Relaxed structures: V6Fe7

Films of V6Fe7 with (10-11) faces were cut to different thicknesses. Each has the bulk's composition, and bare surfaces. The in-plane lattice was held at the bulk's, and all atoms relaxed.

The (10-11) surface of V6Fe7 (R-3m), 3.9 Å film, spin-polarized, relaxed in r2SCAN (doubtful):
13
Lattice="8.8419 0.0229 0 -1.2472 4.5048 0 0 0 16.5561" pbc="T T F"
Fe 5.898 1.633 6.639
V 3.644 3.434 6.686
V 6.429 4.205 7.014
V 3.682 1.019 7.741
Fe 1.06 1.495 7.682
Fe 0.431 3.768 7.682
Fe 7.588 2.101 8.278
V 2.653 3.16 8.815
Fe 5.904 0.411 8.874
Fe 5.275 2.684 8.874
V 7.501 4.502 9.542
V 2.691 0.745 9.871
Fe 0.437 2.546 9.917

The (10-11) surface of V6Fe7 (R-3m), 3.9 Å film, spin-polarized, relaxed in PBEsol (doubtful):
13
Lattice="8.5948 0.0002 0 -1.2237 4.4199 0 0 0 16.5561" pbc="T T F"
Fe 5.878 1.627 6.517
V 4.161 3.531 6.803
V 6.684 4.23 7.195
V 3.561 0.986 7.716
Fe 1.08 1.499 7.935
Fe 0.474 3.69 7.935
Fe 7.371 2.041 8.278
Fe 5.674 0.392 8.621
Fe 5.067 2.582 8.621
V 2.586 3.095 8.84
V 6.835 4.272 9.361
V 1.987 0.55 9.754
Fe 0.269 2.454 10.039

The (10-11) surface of V6Fe7 (R-3m), 7.8 Å film, spin-polarized, relaxed in r2SCAN (doubtful):
26
Lattice="8.8419 0.0229 0 -1.2472 4.5048 0 0 0 20.4769" pbc="T T F"
Fe 5.771 1.598 6.437
V 3.463 3.384 6.651
V 6.5 4.225 7.011
V 3.611 1 7.726
Fe 1.113 1.516 7.683
Fe 0.487 3.777 7.683
Fe 7.607 2.106 8.096
Fe 5.927 0.419 8.612
Fe 5.299 2.69 8.612
V 2.769 3.192 8.997
V 7.169 4.41 9.722
Fe 0.362 2.525 9.794
V 2.059 0.57 10.006
V 4.27 1.182 10.471
Fe 4.72 3.732 10.682
V 6.754 1.87 10.755
V 2.312 3.065 11.48
Fe 0.401 1.334 11.865
Fe -0.217 3.567 11.865
Fe 6.316 4.174 12.381
Fe 5.216 0.236 12.794
V 2.718 0.752 12.751
Fe 4.594 2.48 12.794
V 7.423 2.055 13.466
V 1.618 2.873 13.826
Fe 0.557 0.154 14.04

The (10-11) surface of V6Fe7 (R-3m), 7.8 Å film, spin-polarized, relaxed in PBEsol (doubtful):
26
Lattice="8.5948 0.0002 0 -1.2237 4.4199 0 0 0 20.4769" pbc="T T F"
Fe 5.479 1.517 6.615
V 3.565 3.366 6.917
V 6.48 4.173 7.32
V 3.373 0.934 7.795
Fe 1.052 1.482 7.87
Fe 0.44 3.69 7.87
Fe 7.397 2.048 8.21
Fe 5.782 0.408 8.584
Fe 5.169 2.624 8.584
V 2.638 3.11 9.078
V 6.935 4.299 9.689
Fe 0.296 2.461 9.866
V 1.951 0.54 10.069
V 4.196 1.162 10.407
Fe 4.628 3.661 10.611
V 6.584 1.823 10.788
V 2.285 3.012 11.399
Fe 0.365 1.294 11.893
Fe -0.245 3.498 11.893
Fe 6.122 4.074 12.267
Fe 5.096 0.22 12.607
Fe 4.483 2.432 12.607
V 2.774 0.768 12.682
V 7.039 1.949 13.157
V 1.358 2.755 13.56
Fe 0.668 0.185 13.862

The (10-11) surface of V6Fe7 (R-3m), 11.8 Å film, spin-polarized, relaxed in r2SCAN (doubtful):
39
Lattice="8.8419 0.0229 0 -1.2472 4.5048 0 0 0 24.3976" pbc="T T F"
Fe 5.735 1.588 6.418
V 3.377 3.36 6.619
V 6.525 4.231 6.978
V 3.553 0.984 7.681
Fe 1.109 1.518 7.659
Fe 0.485 3.773 7.659
Fe 7.599 2.104 8.027
Fe 5.902 0.41 8.531
Fe 5.273 2.684 8.531
V 2.742 3.184 8.998
V 7.196 4.417 9.596
Fe 0.35 2.522 9.762
V 2.049 0.567 10.019
V 4.248 1.176 10.44
Fe 4.674 3.719 10.562
V 6.818 1.888 10.724
V 2.286 3.058 11.559
Fe 0.382 1.322 11.808
Fe -0.24 3.567 11.808
Fe 6.335 4.179 12.199
Fe 5.314 0.263 12.59
Fe 4.693 2.508 12.59
V 2.789 0.772 12.839
V 7.099 1.965 13.673
Fe 0.401 0.111 13.836
V 0.827 2.654 13.958
V 3.026 3.263 14.379
Fe 4.725 1.308 14.635
V 5.473 3.94 14.802
V 2.333 0.646 15.4
Fe -0.198 1.146 15.867
Fe -0.827 3.42 15.867
Fe 6.318 1.749 16.371
Fe 4.59 0.057 16.738
Fe 3.966 2.312 16.738
V 1.522 2.846 16.717
V 6.145 4.126 17.42
V 1.698 0.47 17.778
Fe 8.181 2.265 17.979

The (10-11) surface of V6Fe7 (R-3m), 11.8 Å film, spin-polarized, relaxed in PBEsol (doubtful):
39
Lattice="8.5948 0.0002 0 -1.2237 4.4199 0 0 0 24.3976" pbc="T T F"
Fe 5.449 1.509 6.592
V 3.558 3.364 6.913
V 6.481 4.174 7.302
V 3.353 0.928 7.812
Fe 1.048 1.478 7.867
Fe 0.435 3.691 7.867
Fe 7.382 2.044 8.198
Fe 5.768 0.406 8.567
Fe 5.156 2.618 8.567
V 2.608 3.102 9.123
V 6.939 4.3 9.675
Fe 0.306 2.464 9.843
V 1.965 0.544 10.1
V 4.185 1.159 10.447
Fe 4.599 3.653 10.55
V 6.566 1.818 10.826
V 2.273 3.009 11.574
Fe 0.342 1.306 11.827
Fe -0.259 3.475 11.827
Fe 6.147 4.081 12.199
Fe 5.182 0.267 12.571
Fe 4.582 2.436 12.571
V 2.651 0.734 12.823
V 6.953 1.925 13.572
Fe 0.325 0.09 13.848
V 0.738 2.584 13.95
V 2.958 3.198 14.298
Fe 4.618 1.278 14.555
V 5.356 3.862 14.723
V 2.315 0.641 15.275
Fe -0.232 1.125 15.83
Fe -0.844 3.336 15.83
Fe 6.136 1.699 16.2
Fe 4.488 0.051 16.531
Fe 3.875 2.264 16.531
V 1.57 2.814 16.586
V 5.814 3.989 17.095
V 1.366 0.378 17.484
Fe -0.525 2.234 17.805
